Relaxed structures: P63/mmc Er(0001) on C2/m Y2Si2O7(010)

6 cells of Er(0001) on 2 of Y2Si2O7(010), with [11-20] along [100]; the film is strained by +0.0% and −4.0% in the plane and +1.7% along its normal. The learned potential PET-MAD placed the film on the substrate, for up to three pairs of terminations. DFT then relaxed up to 6 Å on each side of the interface, with the rest of the substrate held and the rest of the film rigid, and the same atoms of each slab alone.

The interface (Er30O70Si20Y20), relaxed in r2SCAN+rVV10:
140
Lattice="-1.3984 6.7325 0 -9.4354 0 0 0 0 50.4" pbc="T T F"
Y -5.419 3.368 7.507
Y -0.701 3.368 7.507
O -8.574 1.823 7.559
O -3.856 1.823 7.559
O -6.982 4.914 7.557
O -2.265 4.914 7.557
O -7.079 0 8.932
O -2.361 0 8.932
Si -7.799 1.46 8.928
Si -3.081 1.46 8.928
Si -7.755 5.273 8.927
Si -3.037 5.273 8.927
O -6.536 2.505 9.084
O -1.819 2.505 9.084
O -9.018 4.228 9.085
O -4.3 4.228 9.085
O -8.73 1.572 10.28
O -4.012 1.572 10.28
O -6.823 5.163 10.279
O -2.105 5.163 10.279
Y -5.418 3.368 10.808
Y -0.701 3.368 10.808
Y -4.718 0.002 11.719
Y 0 0.002 11.719
O -6.135 1.765 12.165
O -1.417 1.765 12.165
O -9.418 4.969 12.166
O -4.7 4.969 12.166
O -8.261 0.807 13.495
O -3.543 0.807 13.495
Si -7.061 1.897 13.495
Si -2.344 1.897 13.495
O -7.776 3.366 13.495
O -3.058 3.366 13.495
Si -8.49 4.835 13.495
Si -3.773 4.835 13.495
O -7.291 5.925 13.495
O -2.573 5.925 13.495
O -6.137 1.777 14.835
O -1.419 1.777 14.835
O -9.415 4.956 14.835
O -4.697 4.956 14.835
Y -4.718 0 15.234
Y 0 0 15.234
Y -5.417 3.366 16.238
Y -0.699 3.366 16.238
O -8.715 1.589 16.637
O -3.998 1.589 16.637
O -6.836 5.143 16.637
O -2.118 5.143 16.637
O -7.077 0 17.977
O -2.359 0 17.977
Si -7.791 1.469 17.977
Si -3.073 1.469 17.977
O -6.591 2.559 17.977
O -1.874 2.559 17.977
O -8.96 4.174 17.977
O -4.242 4.174 17.977
Si -7.76 5.263 17.977
Si -3.043 5.263 17.977
O -8.715 1.589 19.317
O -3.998 1.589 19.317
O -6.836 5.143 19.317
O -2.118 5.143 19.317
Y -5.417 3.366 19.716
Y -0.699 3.366 19.716
Y -4.718 0 20.721
Y 0 0 20.721
O -6.137 1.777 21.12
O -1.419 1.777 21.12
O -9.415 4.956 21.12
O -4.697 4.956 21.12
O -8.261 0.807 22.46
O -3.543 0.807 22.46
Si -7.061 1.897 22.46
Si -2.344 1.897 22.46
O -7.776 3.366 22.46
O -3.058 3.366 22.46
Si -8.49 4.835 22.46
Si -3.773 4.835 22.46
O -7.291 5.925 22.46
O -2.573 5.925 22.46
O -6.131 1.782 23.796
O -1.433 1.764 23.799
O -9.401 4.97 23.798
O -4.704 4.952 23.796
Y -4.717 0.002 24.226
Y 0 0.003 24.204
Y -5.421 3.369 25.201
Y -0.701 3.369 25.162
O -8.731 1.619 25.569
O -2.1 5.125 25.573
O -4.072 1.612 25.681
O -6.77 5.127 25.68
O -2.331 0.04 26.765
O -8.511 6.702 26.77
Si -7.845 1.415 26.923
O -1.884 2.591 26.899
O -8.958 4.15 26.904
Si -2.993 5.33 26.923
Si -3.061 1.476 26.958
O -6.635 2.508 26.972
O -4.201 4.235 26.967
Si -7.78 5.265 26.957
O -8.817 1.439 28.235
O -2.027 5.31 28.241
O -3.841 1.62 28.39
O -6.997 5.124 28.388
Y -5.416 3.375 28.555
Y -0.712 3.373 28.598
Er -9.431 0.015 29.803
Er -3.445 1.26 30.516
Er -7.4 5.478 30.511
Er -6.832 2.28 31.589
Er -3.94 4.473 31.572
Er -0.693 3.333 31.796
Er -1.61 0.609 33.714
Er -9.176 6.308 33.68
Er -5.909 5.172 33.927
Er -4.846 1.831 33.999
Er -8.338 2.955 34.358
Er -2.377 4.087 34.376
Er -3.618 0.308 36.854
Er -6.997 1.43 36.854
Er -0.939 2.552 36.854
Er -4.318 3.674 36.854
Er -7.696 4.796 36.854
Er -1.639 5.918 36.854
Er -1.626 0.651 39.793
Er -5.004 1.774 39.793
Er -8.383 2.896 39.793
Er -2.325 4.018 39.793
Er -5.704 5.14 39.793
Er -9.082 6.262 39.793
Er -3.615 0.31 42.61
Er -6.993 1.432 42.61
Er -0.936 2.554 42.61
Er -4.314 3.676 42.61
Er -7.692 4.798 42.61
Er -1.635 5.92 42.61

The strained slab of P63/mmc Er(0001) alone (Er30), relaxed in r2SCAN+rVV10:
30
Lattice="-1.3984 6.7325 0 -9.4354 0 0 0 0 25.6" pbc="T T F"
Er -3.625 0.366 7.246
Er -7.003 1.488 7.246
Er -0.946 2.61 7.246
Er -4.324 3.732 7.246
Er -7.702 4.854 7.246
Er -1.645 5.977 7.246
Er -1.642 0.692 9.997
Er -5.02 1.814 9.997
Er -8.398 2.936 9.997
Er -2.341 4.058 9.997
Er -5.719 5.18 9.997
Er -9.098 6.302 9.997
Er -3.622 0.352 12.802
Er -7 1.474 12.802
Er -0.943 2.596 12.802
Er -4.322 3.718 12.802
Er -7.7 4.84 12.802
Er -1.643 5.962 12.802
Er -1.63 0.696 15.741
Er -5.008 1.818 15.741
Er -8.386 2.94 15.741
Er -2.329 4.062 15.741
Er -5.707 5.184 15.741
Er -9.086 6.306 15.741
Er -3.619 0.354 18.558
Er -6.997 1.476 18.558
Er -0.94 2.599 18.558
Er -4.318 3.721 18.558
Er -7.696 4.843 18.558
Er -1.639 5.965 18.558
